Relaxed structures from a DFT study of these cases:
- tetrakis(dimethylamido)molybdenum adsorbed on amorphous TiO2 with 4.1 OH per nm²
- the reaction O-H* + Mo(NMe2)4 → O-Mo(NMe2)3* + HNMe2 (Mo(NMe2)4 = tetrakis(dimethylamido)molybdenum) on amorphous TiO2 with 4.1 OH per nm²

They can include metastable forms and reference structures, such as a clean host or a free molecule. Learned potentials proposed many of the starting structures, and made any amorphous part.

A slab (C8H30MoN4O75Ti36), relaxed in r2SCAN+rVV10 with the first 47 atoms held:
154
Lattice="13 0 0 -6.5 11.2583 0 0 0 32.5" pbc="T T F"
O 7.145 3.862 6
O -3.152 5.491 6.403
O 4.19 3.112 6.476
O 3.922 0.177 6.751
Ti 8.773 4.061 6.781
O -2.293 8.465 6.923
O 9.6 2.466 7.042
Ti 5.65 3.967 7.07
Ti -2.344 6.75 7.476
Ti 3.905 1.723 7.724
O 5.365 5.664 7.66
Ti -2.189 10.043 7.885
O -0.652 6.258 7.987
Ti 9.406 1.253 8.396
O 8.118 4.448 8.43
O 4.618 8.38 8.356
O 4.009 11.092 8.418
O 5.609 2.754 8.466
O 7.615 0.843 8.588
O 2.293 1.978 8.579
O -0.467 9.516 8.633
O -3.709 9.711 8.83
Ti 5.281 6.845 9.042
O 4.681 0.531 9.054
O -3.212 6.684 9.059
O 7.301 7.459 9.077
O 1.489 4.777 9.332
O 6.505 10.214 9.358
Ti 4.756 9.804 9.48
Ti 6.247 1.338 9.596
Ti 8.244 5.801 9.605
Ti 0.102 5.889 9.558
Ti -5.104 9.102 9.731
O 9.808 2.031 9.946
O 3.756 6.204 9.909
Ti 1.299 1.832 10.098
Ti 0.307 9.35 10.187
O 2.165 9.78 10.227
O -0.526 1.768 10.281
O 6.402 5.481 10.282
O 0.693 7.411 10.531
Ti 2.87 4.807 10.566
O -1.097 5.112 10.661
O 4.293 3.589 10.766
O 5.373 8.192 10.752
O -0.17 11.157 10.923
O 1.778 0.325 10.963
O 6.782 2.578 11.081
Ti 10.991 1.434 11.195
O 8.918 5.059 11.163
O 1.814 3.064 11.315
O -1.375 8.981 11.289
O 4.407 10.747 11.26
Ti 5.797 4.264 11.445
O -4.41 8.745 11.437
Ti -2.437 4.976 11.847
Ti 2.691 10.08 11.942
O 2.006 5.392 12.145
O 8.802 0.707 12.159
O 10.702 3.079 12.173
Ti 1.52 7.319 12.32
Ti -2.845 8.594 12.313
O 4.701 5.618 12.384
Ti 5.062 7.534 12.36
O 3.184 8.167 12.4
O 0.952 9.376 12.446
O -2.437 6.783 12.546
Ti 7.474 1.786 12.641
Ti 2.203 0.151 12.731
Ti -0.714 10.376 12.662
O -2.682 10.575 12.786
O 6.8 7.002 13.02
O 11.965 1.224 13.091
Ti 1.903 3.517 13.169
O 6.302 3.918 13.345
O 5.512 9.045 13.431
O 6.289 0.707 13.494
O 2.269 1.728 13.522
O -5.527 10.407 13.657
O -2.147 4.8 13.83
Ti -1.431 3.037 13.878
O 0.441 6.733 13.905
Ti 5.513 10.862 13.917
O 0.297 3.686 13.955
H 0.294 5.778 14.017
O -3.779 8.2 14.045
Ti 7.33 8.398 13.976
O -1.078 9.089 14.014
O 3.572 10.565 14.043
O 8.369 2.593 14.092
Ti 4.773 4.998 14.204
O 3.253 4.088 14.292
Ti -2.951 6.468 14.435
O 4.383 6.746 14.704
H 7.154 0.323 14.949
O 8.514 5.606 14.949
Ti 7.451 4.158 15
Ti -0.099 8.126 15.225
O 1.56 8.875 15.219
O 10.781 2.472 15.387
O 7.883 0.314 15.604
Ti 2.812 10.104 15.614
Ti 9.051 1.889 15.747
O 5.887 4.71 15.704
O -1.833 6.978 15.718
O 6.768 8.182 15.699
O 5.825 11.179 15.691
H -3.007 9.587 15.84
H 1.344 5.308 16.085
H -0.415 5.098 16.22
Ti 5.073 7.611 16.15
H 6.231 10.431 16.153
O 8.126 3.189 16.499
O 4.051 9.05 16.487
H -4.59 9.717 16.577
H -1.231 9.957 16.596
C 0.47 5.479 16.726
O 9.865 0.415 16.822
H 10.839 0.428 16.808
O -0.666 9.209 16.815
C -3.519 9.679 16.798
N 0.332 6.91 17.015
H 10.258 4.38 17.141
H 2.418 7.075 17.246
H -3.252 10.635 17.279
H 5.425 5.685 17.444
H 9.157 5.749 17.375
H 0.629 4.901 17.643
O 5.106 6.581 17.645
N -3.234 8.556 17.663
C 1.503 7.335 17.786
C 9.846 5.075 17.882
Mo -1.555 7.55 17.87
H 1.499 8.411 17.944
H 7.78 8.345 18.31
N -2.087 5.814 18.531
H 9.287 4.483 18.614
C -4.212 8.437 18.732
H 1.542 6.835 18.763
H 0.103 9.833 18.846
H -1.043 4.038 18.926
H -4.02 7.555 19.344
C -1.344 4.958 19.439
H -4.189 9.32 19.388
N -0.99 8.204 19.62
H -0.452 5.46 19.811
C -0.195 9.413 19.802
H -1.97 4.663 20.291
H 0.704 9.19 20.391
H -0.771 10.166 20.354
H -2.147 6.908 20.815
C -1.436 7.721 20.917
H -0.585 7.377 21.521
H -1.918 8.533 21.473

A slab (C6H23MoN3O75Ti36), relaxed in r2SCAN+rVV10 with the first 47 atoms held:
144
Lattice="13 0 0 -6.5 11.2583 0 0 0 32.5" pbc="T T F"
O 7.145 3.862 6
O -3.152 5.491 6.403
O 4.19 3.112 6.476
O 3.922 0.177 6.751
Ti 8.773 4.061 6.781
O -2.293 8.465 6.923
O 9.6 2.466 7.042
Ti 5.65 3.967 7.07
Ti -2.344 6.75 7.476
Ti 3.905 1.723 7.724
O 5.365 5.664 7.66
Ti -2.189 10.043 7.885
O -0.652 6.258 7.987
Ti 9.406 1.253 8.396
O 8.118 4.448 8.43
O 4.618 8.38 8.356
O 4.009 11.092 8.418
O 5.609 2.754 8.466
O 7.615 0.843 8.588
O 2.293 1.978 8.579
O -0.467 9.516 8.633
O -3.709 9.711 8.83
Ti 5.281 6.845 9.042
O 4.681 0.531 9.054
O -3.212 6.684 9.059
O 7.301 7.459 9.077
O 1.489 4.777 9.332
O 6.505 10.214 9.358
Ti 4.756 9.804 9.48
Ti 6.247 1.338 9.596
Ti 8.244 5.801 9.605
Ti 0.102 5.889 9.558
Ti -5.104 9.102 9.731
O 9.808 2.031 9.946
O 3.756 6.204 9.909
Ti 1.299 1.832 10.098
Ti 0.307 9.35 10.187
O 2.165 9.78 10.227
O -0.526 1.768 10.281
O 6.402 5.481 10.282
O 0.693 7.411 10.531
Ti 2.87 4.807 10.566
O -1.097 5.112 10.661
O 4.293 3.589 10.766
O 5.373 8.192 10.752
O -0.17 11.157 10.923
O 1.778 0.325 10.963
O 6.769 2.565 11.092
O 8.902 5.028 11.149
Ti 10.986 1.429 11.198
O -1.398 8.977 11.224
O 1.814 3.079 11.339
O 4.399 10.726 11.279
Ti 5.804 4.256 11.446
O -4.401 8.783 11.435
Ti -2.454 4.96 11.835
Ti 2.674 10.109 11.946
O 8.785 0.704 12.144
O 1.968 5.512 12.096
O 10.685 3.066 12.16
Ti 1.5 7.294 12.289
Ti -2.811 8.586 12.316
O 4.677 5.59 12.378
Ti 5.06 7.507 12.354
O 3.129 8.124 12.361
O 0.948 9.318 12.422
O -2.487 6.762 12.512
Ti 2.159 0.083 12.723
Ti 7.436 1.765 12.669
Ti -0.745 10.337 12.677
O -2.7 10.621 12.719
O 6.781 7 12.984
O 11.916 1.203 13.085
Ti 1.886 3.384 13.206
O 6.288 3.888 13.336
O 6.291 0.662 13.517
O 5.434 8.994 13.459
O 2.183 1.647 13.591
O -5.602 10.356 13.612
O -2.177 4.787 13.811
O 0.461 6.839 13.818
O -1.216 9.003 13.835
Ti -1.453 3.024 13.872
O 0.273 3.673 13.932
Ti 5.417 10.82 13.9
H 0.332 5.886 13.956
O -3.818 8.19 14.044
Ti 7.307 8.387 13.982
O 3.483 10.526 14.025
O 8.341 2.558 14.123
Ti 4.756 4.966 14.203
O 3.221 4.061 14.257
Ti -3.005 6.457 14.404
O 4.375 6.705 14.699
O 8.448 5.598 14.865
Ti 7.439 4.128 15.01
H 7.081 0.348 15.092
Ti -0.313 8.162 15.337
O 10.787 2.45 15.381
O 1.411 8.944 15.374
Ti 2.719 10.093 15.641
O 7.858 0.359 15.683
O 5.854 4.646 15.7
O -1.905 6.932 15.718
O 6.742 8.177 15.699
O 5.785 11.134 15.655
Ti 9.062 1.897 15.795
Ti 5.035 7.615 16.143
H 6.283 10.432 16.098
H 0.889 4.759 16.205
H -0.86 5.005 16.352
O 8.19 3.249 16.523
O 3.981 9.021 16.482
O -1.029 9.381 16.627
O 9.861 0.403 16.84
H 10.835 0.388 16.823
C 0.1 5.205 16.821
H 2.407 6.365 16.874
N 0.337 6.645 16.954
H 9.766 5.383 17.26
H 8.389 6.515 17.257
H 5.419 5.679 17.429
C 1.666 6.829 17.534
O 5.084 6.57 17.622
Mo -1.224 7.824 17.628
H 1.923 7.879 17.626
H 0.128 4.711 17.801
C 9.215 6.108 17.854
H 0.676 10.052 18.206
N -2.907 7.151 18.346
H 1.748 6.349 18.517
H 8.776 5.575 18.706
H -4.524 8.466 18.696
C -3.639 8.072 19.212
N -0.372 8.537 19.202
C 0.636 9.585 19.189
H -3.015 8.915 19.514
H 1.627 9.197 19.453
H 0.375 10.351 19.929
H -3.982 7.554 20.116
H -1.357 7.237 20.528
C -0.585 8.005 20.539
H 0.34 7.563 20.927
H -0.882 8.806 21.226

A slab (C8H30MoN4O75Ti36), relaxed in r2SCAN+rVV10 with the first 47 atoms held:
154
Lattice="13 0 0 -6.5 11.2583 0 0 0 32.5" pbc="T T F"
O 7.145 3.862 6
O -3.152 5.491 6.403
O 4.19 3.112 6.476
O 3.922 0.177 6.751
Ti 8.773 4.061 6.781
O -2.293 8.465 6.923
O 9.6 2.466 7.042
Ti 5.65 3.967 7.07
Ti -2.344 6.75 7.476
Ti 3.905 1.723 7.724
O 5.365 5.664 7.66
Ti -2.189 10.043 7.885
O -0.652 6.258 7.987
Ti 9.406 1.253 8.396
O 8.118 4.448 8.43
O 4.618 8.38 8.356
O 4.009 11.092 8.418
O 5.609 2.754 8.466
O 7.615 0.843 8.588
O 2.293 1.978 8.579
O -0.467 9.516 8.633
O -3.709 9.711 8.83
Ti 5.281 6.845 9.042
O 4.681 0.531 9.054
O -3.212 6.684 9.059
O 7.301 7.459 9.077
O 1.489 4.777 9.332
O 6.505 10.214 9.358
Ti 4.756 9.804 9.48
Ti 6.247 1.338 9.596
Ti 8.244 5.801 9.605
Ti 0.101 5.889 9.558
Ti -5.105 9.102 9.731
O 9.809 2.031 9.945
O 3.756 6.204 9.909
Ti 1.299 1.832 10.098
Ti 0.307 9.35 10.187
O 2.165 9.78 10.227
O -0.526 1.768 10.281
O 6.402 5.481 10.282
O 0.693 7.411 10.531
Ti 2.87 4.807 10.566
O -1.097 5.112 10.661
O 4.293 3.589 10.766
O 5.373 8.192 10.752
O -0.17 11.157 10.923
O 1.778 0.325 10.963
O 6.779 2.57 11.091
Ti 10.99 1.43 11.192
O 8.907 5.043 11.158
O 1.814 3.067 11.314
O -1.384 8.985 11.265
O 4.404 10.745 11.26
Ti 5.8 4.261 11.444
O -4.399 8.775 11.451
Ti -2.446 4.972 11.837
Ti 2.692 10.073 11.943
O 2.008 5.399 12.145
O 8.803 0.71 12.163
O 10.698 3.076 12.162
Ti 1.526 7.322 12.305
Ti -2.821 8.603 12.329
O 4.711 5.616 12.384
Ti 5.069 7.536 12.362
O 3.188 8.168 12.411
O -2.471 6.781 12.533
O 0.948 9.37 12.453
Ti 2.208 0.155 12.727
Ti 7.481 1.785 12.655
Ti -0.707 10.379 12.657
O -2.667 10.605 12.783
O 6.807 7.024 13.016
O 11.959 1.225 13.084
Ti 1.905 3.516 13.166
O 6.306 3.919 13.35
O 5.503 9.064 13.414
O 6.308 0.69 13.51
O 2.265 1.733 13.523
O -5.532 10.427 13.657
O -2.171 4.793 13.811
Ti -1.427 3.04 13.862
O 0.295 3.699 13.941
O 0.459 6.758 13.902
O -1.138 9.01 13.931
Ti 5.498 10.866 13.919
H 0.346 5.801 14.029
Ti 7.341 8.43 13.962
O 8.367 2.594 14.117
O -3.777 8.214 14.084
O 3.549 10.576 14.063
Ti 4.779 4.995 14.202
O 3.257 4.092 14.287
Ti -2.971 6.458 14.424
O 4.398 6.752 14.692
O 8.493 5.615 14.945
H 7.138 0.369 15.028
Ti 7.45 4.155 15.014
Ti -0.151 8.128 15.219
O 1.434 8.989 15.283
O 10.809 2.47 15.377
Ti 2.779 10.149 15.635
O 7.878 0.377 15.668
O 5.88 4.689 15.714
O -1.851 6.864 15.737
O 6.746 8.251 15.678
O 5.831 11.177 15.693
Ti 9.079 1.924 15.771
H 1.48 5.396 16.03
H -0.272 5.116 16.115
Ti 5.057 7.653 16.124
H 6.316 10.452 16.118
H -1.764 9.636 16.309
O 8.185 3.245 16.524
O 3.992 9.055 16.481
C 0.584 5.523 16.649
H -4.065 9.563 16.622
O -1.026 9.157 16.705
O 9.895 0.434 16.828
H 10.87 0.42 16.788
H 8.103 6.761 16.997
N 0.375 6.938 16.97
H 10.009 4.919 17.139
H 2.454 7.139 17.262
H 5.419 5.703 17.377
H -1.719 3.797 17.649
H 0.737 4.932 17.559
O 5.113 6.6 17.599
C -3.855 9.384 17.687
C 1.517 7.386 17.767
Mo -1.579 7.426 17.862
N -3.455 8.014 17.942
H 1.496 8.462 17.922
C -2.421 4.565 17.994
C 8.43 7.082 17.989
H -3.075 10.077 18.013
H -4.774 9.619 18.236
H 7.569 7.557 18.469
N -1.709 5.655 18.642
H 8.704 6.203 18.571
H 0.116 9.864 18.603
H 9.88 4.093 18.694
H 1.536 6.893 18.749
H -0.218 4.383 19.427
N -1.08 8.379 19.486
C -0.229 9.551 19.586
C -0.913 5.163 19.754
H -0.785 10.384 20.033
H -0.344 5.97 20.211
H 0.639 9.35 20.226
H -1.571 4.712 20.508
H -2.406 7.253 20.67
C -1.866 8.197 20.693
H -2.604 9.006 20.787
H -1.226 8.221 21.583
